Relaxed structures from a DFT study of BF3 adsorbed on bare NiAl(110)

They can include metastable forms and reference structures, such as a clean host or a free molecule. Learned potentials proposed many of the starting structures, and made any amorphous part.

A slab (Al32BF3Ni32), relaxed in rev-vdW-DF2 with the first 32 atoms held:
68
Lattice="11.5225 0 0 -5.7612 8.1476 0 0 0 23.1863" pbc="T T F"
Al 1.441 0 5.04
Al 4.321 0 5.04
Al 7.202 0 5.04
Al 10.082 0 5.04
Ni 0 2.037 5.04
Ni 2.88 2.037 5.04
Ni 5.761 2.037 5.04
Ni 8.641 2.037 5.04
Al -1.441 4.074 5.04
Al 1.441 4.074 5.04
Al 4.321 4.074 5.04
Al 7.202 4.074 5.04
Ni -2.88 6.111 5.04
Ni 0 6.111 5.04
Ni 2.88 6.111 5.04
Ni 5.761 6.111 5.04
Ni 0 0 7.078
Ni 2.88 0 7.078
Ni 5.761 0 7.078
Ni 8.641 0 7.078
Al -1.441 2.037 7.078
Al 1.441 2.037 7.078
Al 4.321 2.037 7.078
Al 7.202 2.037 7.078
Ni -2.88 4.074 7.078
Ni 0 4.074 7.078
Ni 2.88 4.074 7.078
Ni 5.761 4.074 7.078
Al -4.321 6.111 7.078
Al -1.441 6.111 7.078
Al 1.441 6.111 7.078
Al 4.321 6.111 7.078
Al 1.446 0.003 9.118
Al 10.077 0.004 9.119
Ni 2.882 2.028 9.106
Ni 5.761 2.043 9.08
Ni 8.641 2.026 9.108
Al -1.45 4.069 9.103
Al 1.449 4.069 9.105
Al 4.327 4.077 9.106
Al 7.196 4.077 9.105
Ni -2.876 6.108 9.081
Ni -0.001 6.101 9.073
Ni 2.876 6.108 9.075
Ni 5.762 6.141 9.105
Al -1.425 8.143 9.093
Al 1.423 8.143 9.093
Ni 0 2.034 9.153
Ni -0.003 4.058 10.986
Ni 2.894 4.065 11.021
Ni 5.762 4.075 11.031
Ni 8.627 4.064 11.021
Ni -2.817 8.122 10.996
Ni 0 8.128 11.031
Ni 2.816 8.118 10.995
Ni 5.762 8.115 11.08
Al 4.341 2.03 11.241
Al 7.182 2.032 11.243
Al -4.31 6.104 11.239
Al -1.433 6.08 11.248
Al 1.429 6.079 11.245
Al 4.311 6.104 11.239
Al 1.481 2.029 11.329
Al 10.039 2.031 11.332
B 0.001 0.705 13.031
F -1.169 1.661 13.202
F 1.162 1.668 13.204
F 5.763 7.976 14.046

A slab (Al32BF3Ni32), relaxed in vdW-DF2 with the first 32 atoms held:
68
Lattice="11.7522 0 0 -5.8761 8.3101 0 0 0 23.6486" pbc="T T F"
Al 1.469 0 5.141
Al 4.407 0 5.141
Al 7.346 0 5.141
Al 10.283 0 5.141
Ni 0 2.078 5.141
Ni 2.938 2.078 5.141
Ni 5.876 2.078 5.141
Ni 8.814 2.078 5.141
Al -1.469 4.155 5.141
Al 1.469 4.155 5.141
Al 4.407 4.155 5.141
Al 7.346 4.155 5.141
Ni -2.938 6.233 5.141
Ni 0 6.233 5.141
Ni 2.938 6.233 5.141
Ni 5.876 6.233 5.141
Ni 0 0 7.219
Ni 2.938 0 7.219
Ni 5.876 0 7.219
Ni 8.814 0 7.219
Al -1.469 2.078 7.219
Al 1.469 2.078 7.219
Al 4.407 2.078 7.219
Al 7.346 2.078 7.219
Ni -2.938 4.155 7.219
Ni 0 4.155 7.219
Ni 2.938 4.155 7.219
Ni 5.876 4.155 7.219
Al -4.407 6.233 7.219
Al -1.469 6.233 7.219
Al 1.469 6.233 7.219
Al 4.407 6.233 7.219
Ni -0.001 6.221 9.241
Ni 2.934 6.229 9.244
Al 1.471 0.003 9.317
Al 10.282 0.003 9.319
Ni 2.941 2.065 9.273
Ni 5.876 2.083 9.251
Ni 8.812 2.064 9.274
Al -1.481 4.151 9.29
Al 1.48 4.15 9.293
Al 4.414 4.156 9.296
Al 7.338 4.157 9.294
Ni -2.934 6.229 9.25
Ni 5.877 6.264 9.279
Al -1.45 8.304 9.279
Al 1.448 8.304 9.279
Ni 0 2.071 9.351
Ni -0.003 4.14 11.214
Ni -2.858 8.281 11.224
Ni 2.857 8.275 11.223
Ni 2.955 4.147 11.257
Ni 8.796 4.146 11.257
Ni 5.876 4.151 11.267
Ni 5.878 8.244 11.345
Ni 0 8.288 11.268
Al 4.43 2.069 11.477
Al 7.322 2.071 11.479
Al -4.39 6.218 11.467
Al -1.458 6.197 11.482
Al 1.453 6.197 11.48
Al 4.392 6.218 11.469
Al 1.533 2.082 11.558
Al 10.215 2.085 11.562
B 0 0.7 13.296
F -1.191 1.695 13.43
F 1.183 1.701 13.432
F 5.877 8.195 14.368
